Relaxed structures from a DFT study of Mo(cyclo[CCHCHCHCH])(CO)2(NO) adsorbed on Mo(110)

They can include metastable forms and reference structures, such as a clean host or a free molecule. Learned potentials proposed many of the starting structures, and made any amorphous part.

A slab (C7H4Mo101NO3), relaxed in rev-vdW-DF2 with the first 50 atoms held:
116
Lattice="13.6343 0 0 -4.5448 12.8545 0 0 0 25" pbc="T T F"
Mo 0 0 6
Mo 2.727 0 6
Mo 5.454 0 6
Mo 8.181 0 6
Mo 10.907 0 6
Mo -0.909 2.571 6
Mo 1.818 2.571 6
Mo 4.545 2.571 6
Mo 7.272 2.571 6
Mo 9.998 2.571 6
Mo -1.818 5.142 6
Mo 0.909 5.142 6
Mo 3.636 5.142 6
Mo 6.363 5.142 6
Mo 9.089 5.142 6
Mo -2.727 7.713 6
Mo 0 7.713 6
Mo 2.727 7.713 6
Mo 5.454 7.713 6
Mo 8.181 7.713 6
Mo -3.636 10.284 6
Mo -0.909 10.284 6
Mo 1.818 10.284 6
Mo 4.545 10.284 6
Mo 7.272 10.284 6
Mo 0.909 1.286 8.226
Mo 3.636 1.286 8.226
Mo 6.363 1.286 8.226
Mo 9.089 1.286 8.226
Mo 11.816 1.286 8.226
Mo 0 3.856 8.226
Mo 2.727 3.856 8.226
Mo 5.454 3.856 8.226
Mo 8.181 3.856 8.226
Mo 10.907 3.856 8.226
Mo -0.909 6.427 8.226
Mo 1.818 6.427 8.226
Mo 4.545 6.427 8.226
Mo 7.272 6.427 8.226
Mo 9.999 6.427 8.226
Mo -1.818 8.998 8.226
Mo 0.909 8.998 8.226
Mo 3.636 8.998 8.226
Mo 6.363 8.998 8.226
Mo 9.089 8.998 8.226
Mo -2.727 11.569 8.226
Mo 0 11.569 8.226
Mo 2.727 11.569 8.226
Mo 5.454 11.569 8.226
Mo 8.181 11.569 8.226
Mo 10.913 0.002 10.441
Mo -0.914 2.583 10.438
Mo 7.28 2.594 10.442
Mo 0.898 5.147 10.434
Mo 6.372 5.142 10.449
Mo 2.725 7.707 10.446
Mo 10.899 7.682 10.434
Mo -0.944 10.252 10.423
Mo 1.839 10.273 10.446
Mo 5.456 0.011 10.455
Mo 1.841 2.557 10.511
Mo 4.564 2.573 10.468
Mo 10.002 2.57 10.454
Mo 3.642 5.136 10.471
Mo 9.086 5.141 10.464
Mo 11.813 5.145 10.451
Mo -0.016 7.716 10.459
Mo 5.45 7.712 10.461
Mo 8.176 7.712 10.466
Mo 4.54 10.289 10.46
Mo 7.274 10.287 10.45
Mo 10.005 10.251 10.452
Mo -1.808 12.846 10.479
Mo 3.638 12.85 10.473
Mo -4.529 12.852 10.478
Mo 0.076 11.463 12.514
Mo 6.438 1.236 12.619
Mo 9.162 1.302 12.574
Mo 11.815 1.288 12.604
Mo -0.033 3.897 12.603
Mo 2.656 3.921 12.621
Mo 8.16 3.853 12.585
Mo 10.917 3.869 12.587
Mo -0.914 6.443 12.596
Mo 1.824 6.428 12.593
Mo 7.259 6.405 12.591
Mo 10.004 6.428 12.585
Mo 4.548 6.457 12.572
Mo 0.96 8.968 12.578
Mo 3.641 9.024 12.609
Mo 6.369 8.989 12.59
Mo 9.091 8.996 12.578
Mo 5.446 11.576 12.604
Mo 8.148 11.556 12.564
Mo 0.81 1.362 12.668
Mo 5.461 3.778 12.656
Mo -1.821 9.003 12.719
Mo -2.72 11.592 12.665
Mo 2.825 11.565 12.727
Mo 3.687 1.248 12.858
O 3.982 3.04 13.85
N 2.048 0.442 13.899
C 0.699 12.709 14.11
O 6.546 0.018 14.396
C -1.794 9.915 14.719
Mo -1.132 12.208 14.942
H 0.419 9.611 15.166
H 9.821 10.709 15.333
C -0.544 10.03 15.47
C -2.755 10.586 15.571
C 3.929 0.891 16.132
C -0.74 10.733 16.689
C -2.13 11.105 16.736
O 4.28 1.724 16.85
H 0.003 10.916 17.46
H -2.622 11.643 17.542

A slab (C7H4Mo101NO3), relaxed in rev-vdW-DF2 with the first 50 atoms held:
116
Lattice="13.6343 0 0 -4.5448 12.8545 0 0 0 25" pbc="T T F"
Mo 0 0 6
Mo 2.727 0 6
Mo 5.454 0 6
Mo 8.181 0 6
Mo 10.907 0 6
Mo -0.909 2.571 6
Mo 1.818 2.571 6
Mo 4.545 2.571 6
Mo 7.272 2.571 6
Mo 9.998 2.571 6
Mo -1.818 5.142 6
Mo 0.909 5.142 6
Mo 3.636 5.142 6
Mo 6.363 5.142 6
Mo 9.089 5.142 6
Mo -2.727 7.713 6
Mo 0 7.713 6
Mo 2.727 7.713 6
Mo 5.454 7.713 6
Mo 8.181 7.713 6
Mo -3.636 10.284 6
Mo -0.909 10.284 6
Mo 1.818 10.284 6
Mo 4.545 10.284 6
Mo 7.272 10.284 6
Mo 0.909 1.286 8.226
Mo 3.636 1.286 8.226
Mo 6.363 1.286 8.226
Mo 9.089 1.286 8.226
Mo 11.816 1.286 8.226
Mo 0 3.856 8.226
Mo 2.727 3.856 8.226
Mo 5.454 3.856 8.226
Mo 8.181 3.856 8.226
Mo 10.907 3.856 8.226
Mo -0.909 6.427 8.226
Mo 1.818 6.427 8.226
Mo 4.545 6.427 8.226
Mo 7.272 6.427 8.226
Mo 9.999 6.427 8.226
Mo -1.818 8.998 8.226
Mo 0.909 8.998 8.226
Mo 3.636 8.998 8.226
Mo 6.363 8.998 8.226
Mo 9.089 8.998 8.226
Mo -2.727 11.569 8.226
Mo 0 11.569 8.226
Mo 2.727 11.569 8.226
Mo 5.454 11.569 8.226
Mo 8.181 11.569 8.226
Mo 10.03 2.607 10.443
Mo 0.927 5.142 10.439
Mo 6.351 5.152 10.428
Mo 9.1 5.166 10.439
Mo 5.448 7.719 10.448
Mo 8.172 7.721 10.447
Mo 1.806 10.258 10.434
Mo -1.811 12.848 10.446
Mo 0.907 12.835 10.436
Mo 3.635 12.849 10.448
Mo -0.901 2.578 10.483
Mo 1.822 2.575 10.464
Mo 4.556 2.559 10.46
Mo 7.264 2.576 10.508
Mo 3.654 5.126 10.466
Mo -1.783 5.151 10.451
Mo -2.728 7.712 10.462
Mo 0.004 7.707 10.464
Mo 2.73 7.705 10.457
Mo -0.914 10.274 10.455
Mo 4.533 10.296 10.48
Mo 7.258 10.294 10.466
Mo 9.995 10.279 10.455
Mo 6.367 12.84 10.456
Mo 9.087 12.847 10.463
Mo 1.027 1.197 12.58
Mo 3.665 1.254 12.581
Mo 9.229 1.339 12.588
Mo 2.711 3.84 12.594
Mo 8.081 3.978 12.6
Mo -0.915 6.401 12.578
Mo 1.799 6.384 12.588
Mo 4.559 6.392 12.593
Mo 9.999 6.449 12.565
Mo 7.25 6.48 12.578
Mo 3.631 8.94 12.577
Mo -1.823 8.997 12.599
Mo 0.917 8.984 12.578
Mo 6.333 9.028 12.594
Mo 9.093 9.008 12.597
Mo -2.718 11.534 12.608
Mo 0.016 11.549 12.571
Mo 2.703 11.577 12.63
Mo 8.168 11.562 12.607
Mo 6.346 1.226 12.691
Mo 11.926 1.233 12.671
Mo 0.005 3.831 12.682
Mo 10.859 3.851 12.714
Mo 5.457 11.547 12.719
Mo 5.397 3.871 12.804
O 12.287 2.86 13.841
N 9.388 3.082 13.836
C 7.898 0.329 14.065
O 3.88 11.959 14.356
Mo 7.851 2.24 14.895
C 5.847 3.503 14.898
H 4.915 1.492 15.347
H 7.234 5.197 15.45
C 5.627 2.267 15.631
C 6.827 4.217 15.698
C 9.262 1.391 16.053
O 10.023 0.897 16.763
C 6.477 2.201 16.767
C 7.229 3.433 16.807
H 6.506 1.41 17.512
H 7.941 3.722 17.577

A slab (C7H4Mo101NO3), relaxed in rev-vdW-DF2 with the first 50 atoms held:
116
Lattice="13.6343 0 0 -4.5448 12.8545 0 0 0 25" pbc="T T F"
Mo 0 0 6
Mo 2.727 0 6
Mo 5.454 0 6
Mo 8.181 0 6
Mo 10.907 0 6
Mo -0.909 2.571 6
Mo 1.818 2.571 6
Mo 4.545 2.571 6
Mo 7.272 2.571 6
Mo 9.998 2.571 6
Mo -1.818 5.142 6
Mo 0.909 5.142 6
Mo 3.636 5.142 6
Mo 6.363 5.142 6
Mo 9.089 5.142 6
Mo -2.727 7.713 6
Mo 0 7.713 6
Mo 2.727 7.713 6
Mo 5.454 7.713 6
Mo 8.181 7.713 6
Mo -3.636 10.284 6
Mo -0.909 10.284 6
Mo 1.818 10.284 6
Mo 4.545 10.284 6
Mo 7.272 10.284 6
Mo 0.909 1.286 8.226
Mo 3.636 1.286 8.226
Mo 6.363 1.286 8.226
Mo 9.089 1.286 8.226
Mo 11.816 1.286 8.226
Mo 0 3.856 8.226
Mo 2.727 3.856 8.226
Mo 5.454 3.856 8.226
Mo 8.181 3.856 8.226
Mo 10.907 3.856 8.226
Mo -0.909 6.427 8.226
Mo 1.818 6.427 8.226
Mo 4.545 6.427 8.226
Mo 7.272 6.427 8.226
Mo 9.999 6.427 8.226
Mo -1.818 8.998 8.226
Mo 0.909 8.998 8.226
Mo 3.636 8.998 8.226
Mo 6.363 8.998 8.226
Mo 9.089 8.998 8.226
Mo -2.727 11.569 8.226
Mo 0 11.569 8.226
Mo 2.727 11.569 8.226
Mo 5.454 11.569 8.226
Mo 8.181 11.569 8.226
Mo 1.792 2.557 10.444
Mo 4.521 2.557 10.447
Mo 7.262 2.571 10.442
Mo 3.613 5.102 10.419
Mo -2.725 7.713 10.449
Mo 8.187 7.735 10.438
Mo 7.292 10.308 10.429
Mo 0.918 12.848 10.447
Mo 0.002 0.008 10.462
Mo 8.183 -0.001 10.45
Mo 10.904 0.01 10.454
Mo 9.972 2.59 10.47
Mo 12.711 2.576 10.457
Mo 0.912 5.131 10.464
Mo 6.367 5.147 10.496
Mo 11.811 5.143 10.451
Mo 9.083 5.152 10.454
Mo 0.001 7.711 10.451
Mo 2.744 7.706 10.483
Mo 5.463 7.72 10.469
Mo -3.623 10.293 10.455
Mo -0.896 10.279 10.457
Mo 1.832 10.268 10.462
Mo 4.556 10.267 10.483
Mo -1.814 12.849 10.463
Mo 3.631 1.247 12.557
Mo 0.893 1.281 12.588
Mo 6.362 1.266 12.572
Mo 9.066 1.307 12.593
Mo 11.813 1.294 12.591
Mo 5.48 3.782 12.607
Mo -0.041 3.856 12.594
Mo 10.893 3.868 12.602
Mo -0.924 6.431 12.593
Mo 1.761 6.449 12.584
Mo 7.297 6.497 12.65
Mo 10.006 6.451 12.563
Mo -1.8 9.003 12.6
Mo 0.922 9.002 12.604
Mo 9.103 9.029 12.567
Mo 6.446 9.086 12.639
Mo 0.013 11.55 12.595
Mo 2.757 11.543 12.596
Mo -2.718 11.568 12.598
Mo 5.46 11.623 12.573
Mo 8.189 11.579 12.583
Mo 2.682 3.833 12.681
Mo 4.418 6.309 12.657
Mo 3.658 9.013 12.704
Mo 8.206 3.878 12.789
N 5.772 7.229 13.914
O 5.231 8.595 14.234
C 4.2 4.46 14.313
O 3.102 3.953 14.742
C 7.914 4.22 14.907
Mo 5.877 5.426 14.963
H 8.839 6.239 15.327
H 6.562 2.51 15.493
C 8.151 5.451 15.636
C 6.96 3.495 15.729
C 4.459 6.174 16.16
C 7.327 5.509 16.79
C 6.584 4.273 16.852
O 3.636 6.54 16.88
H 7.301 6.306 17.529
H 5.902 3.977 17.646

A slab (C7H4Mo101NO3), relaxed in rev-vdW-DF2 with the first 50 atoms held:
116
Lattice="13.6343 0 0 -4.5448 12.8545 0 0 0 25" pbc="T T F"
Mo 0 0 6
Mo 2.727 0 6
Mo 5.454 0 6
Mo 8.181 0 6
Mo 10.907 0 6
Mo -0.909 2.571 6
Mo 1.818 2.571 6
Mo 4.545 2.571 6
Mo 7.272 2.571 6
Mo 9.998 2.571 6
Mo -1.818 5.142 6
Mo 0.909 5.142 6
Mo 3.636 5.142 6
Mo 6.363 5.142 6
Mo 9.089 5.142 6
Mo -2.727 7.713 6
Mo 0 7.713 6
Mo 2.727 7.713 6
Mo 5.454 7.713 6
Mo 8.181 7.713 6
Mo -3.636 10.284 6
Mo -0.909 10.284 6
Mo 1.818 10.284 6
Mo 4.545 10.284 6
Mo 7.272 10.284 6
Mo 0.909 1.286 8.226
Mo 3.636 1.286 8.226
Mo 6.363 1.286 8.226
Mo 9.089 1.286 8.226
Mo 11.816 1.286 8.226
Mo 0 3.856 8.226
Mo 2.727 3.856 8.226
Mo 5.454 3.856 8.226
Mo 8.181 3.856 8.226
Mo 10.907 3.856 8.226
Mo -0.909 6.427 8.226
Mo 1.818 6.427 8.226
Mo 4.545 6.427 8.226
Mo 7.272 6.427 8.226
Mo 9.999 6.427 8.226
Mo -1.818 8.998 8.226
Mo 0.909 8.998 8.226
Mo 3.636 8.998 8.226
Mo 6.363 8.998 8.226
Mo 9.089 8.998 8.226
Mo -2.727 11.569 8.226
Mo 0 11.569 8.226
Mo 2.727 11.569 8.226
Mo 5.454 11.569 8.226
Mo 8.181 11.569 8.226
Mo 1.821 2.568 10.448
Mo 10.006 2.573 10.444
Mo 3.663 5.182 10.406
Mo 6.382 5.156 10.45
Mo 5.452 7.74 10.445
Mo -0.907 10.255 10.443
Mo -1.837 12.816 10.42
Mo 0.892 12.841 10.446
Mo 9.072 12.837 10.42
Mo 8.156 0.016 10.466
Mo 10.901 0.003 10.451
Mo -0.888 2.568 10.485
Mo 4.54 2.568 10.48
Mo 7.254 2.591 10.507
Mo -1.79 5.128 10.47
Mo 0.926 5.131 10.484
Mo 9.109 5.13 10.462
Mo -2.722 7.699 10.463
Mo 0.002 7.704 10.458
Mo 2.718 7.721 10.453
Mo 8.183 7.712 10.469
Mo 1.801 10.288 10.454
Mo 4.54 10.293 10.455
Mo 7.266 10.289 10.461
Mo 9.991 10.265 10.457
Mo 7.277 6.48 12.543
Mo -2.768 11.544 12.531
Mo 3.566 1.157 12.594
Mo 0.906 1.268 12.621
Mo 9.124 1.275 12.587
Mo 11.777 1.263 12.588
Mo 10.928 3.835 12.602
Mo 2.823 3.921 12.608
Mo -0.884 6.397 12.597
Mo 1.808 6.445 12.606
Mo 10.015 6.43 12.591
Mo 4.515 6.516 12.564
Mo -1.8 8.984 12.596
Mo 0.891 9.025 12.6
Mo 3.626 9.017 12.599
Mo 6.369 9.028 12.602
Mo 9.101 8.991 12.595
Mo 5.453 11.549 12.604
Mo 2.73 11.576 12.578
Mo 8.174 11.577 12.581
Mo 6.398 1.327 12.733
Mo -0.012 3.83 12.736
Mo 8.257 3.817 12.66
Mo 5.427 3.976 12.699
Mo 0.023 11.574 12.716
C 2.308 2.522 14.01
N 6.175 2.751 14.212
O 6.892 3.985 14.314
O 0.996 2.473 14.384
C -0.304 12.664 14.661
Mo 4.291 2.167 14.88
H 2.065 0.055 15.236
H 6.438 0.071 15.182
C 3.114 0.205 15.496
C 5.393 0.228 15.463
C 3.938 3.897 15.875
O 3.705 4.822 16.526
C 3.548 0.867 16.671
C 4.984 0.862 16.666
H 5.634 1.246 17.449
H 2.906 1.261 17.456

A slab (C7H4Mo101NO3), relaxed in rev-vdW-DF2 with the first 50 atoms held:
116
Lattice="13.6343 0 0 -4.5448 12.8545 0 0 0 25" pbc="T T F"
Mo 0 0 6
Mo 2.727 0 6
Mo 5.454 0 6
Mo 8.181 0 6
Mo 10.907 0 6
Mo -0.909 2.571 6
Mo 1.818 2.571 6
Mo 4.545 2.571 6
Mo 7.272 2.571 6
Mo 9.998 2.571 6
Mo -1.818 5.142 6
Mo 0.909 5.142 6
Mo 3.636 5.142 6
Mo 6.363 5.142 6
Mo 9.089 5.142 6
Mo -2.727 7.713 6
Mo 0 7.713 6
Mo 2.727 7.713 6
Mo 5.454 7.713 6
Mo 8.181 7.713 6
Mo -3.636 10.284 6
Mo -0.909 10.284 6
Mo 1.818 10.284 6
Mo 4.545 10.284 6
Mo 7.272 10.284 6
Mo 0.909 1.286 8.226
Mo 3.636 1.286 8.226
Mo 6.363 1.286 8.226
Mo 9.089 1.286 8.226
Mo 11.816 1.286 8.226
Mo 0 3.856 8.226
Mo 2.727 3.856 8.226
Mo 5.454 3.856 8.226
Mo 8.181 3.856 8.226
Mo 10.907 3.856 8.226
Mo -0.909 6.427 8.226
Mo 1.818 6.427 8.226
Mo 4.545 6.427 8.226
Mo 7.272 6.427 8.226
Mo 9.999 6.427 8.226
Mo -1.818 8.998 8.226
Mo 0.909 8.998 8.226
Mo 3.636 8.998 8.226
Mo 6.363 8.998 8.226
Mo 9.089 8.998 8.226
Mo -2.727 11.569 8.226
Mo 0 11.569 8.226
Mo 2.727 11.569 8.226
Mo 5.454 11.569 8.226
Mo 8.181 11.569 8.226
Mo 13.619 0.004 10.45
Mo 9.975 2.535 10.446
Mo 7.241 2.574 10.432
Mo -1.776 5.151 10.428
Mo 0.934 5.158 10.445
Mo 3.647 5.157 10.432
Mo 0.017 7.735 10.429
Mo -3.629 10.279 10.445
Mo -0.901 10.285 10.445
Mo 4.546 10.255 10.434
Mo 6.349 12.824 10.448
Mo 2.727 0.007 10.459
Mo 5.438 0.018 10.464
Mo -0.891 2.579 10.465
Mo 1.813 2.594 10.469
Mo 4.535 2.583 10.453
Mo 6.37 5.135 10.468
Mo 9.081 5.158 10.454
Mo -2.716 7.7 10.472
Mo 2.728 7.718 10.461
Mo 5.459 7.704 10.462
Mo 8.195 7.699 10.463
Mo 1.824 10.295 10.466
Mo 7.265 10.277 10.473
Mo 3.642 12.83 10.48
Mo 10.845 3.866 12.503
Mo 11.821 1.188 12.649
Mo 6.307 1.32 12.595
Mo 2.696 3.846 12.636
Mo 5.453 3.858 12.583
Mo -0.877 6.404 12.614
Mo 1.8 6.445 12.565
Mo 4.55 6.431 12.571
Mo 7.3 6.438 12.605
Mo -1.791 9.034 12.57
Mo 0.926 9.001 12.583
Mo 3.663 9.025 12.591
Mo 6.365 9.008 12.605
Mo 9.126 8.957 12.607
Mo -2.7 11.53 12.572
Mo 8.264 11.468 12.575
Mo 0.001 11.57 12.586
Mo 2.723 11.561 12.572
Mo 0.941 1.206 12.661
Mo 3.618 1.335 12.729
Mo 8.987 1.329 12.661
Mo 8.156 3.867 12.737
Mo 10.013 6.491 12.704
Mo 5.506 11.572 12.7
Mo -0.008 3.858 12.801
N 10.272 0.328 13.912
C 9.363 3.278 14.238
C -1.686 4.88 14.235
O -2.096 6.134 14.393
O 11.371 0.809 14.692
C 0.365 2.584 14.737
C 2.783 2.723 14.72
Mo 11.901 2.954 14.694
C 1.527 3.532 14.671
C 2.366 1.319 14.828
C 0.927 1.257 14.913
H 3.006 0.537 15.248
H 1.485 4.462 15.244
H 0.371 0.4 15.295
H 3.635 3.082 15.303
O 9.854 3.104 15.374
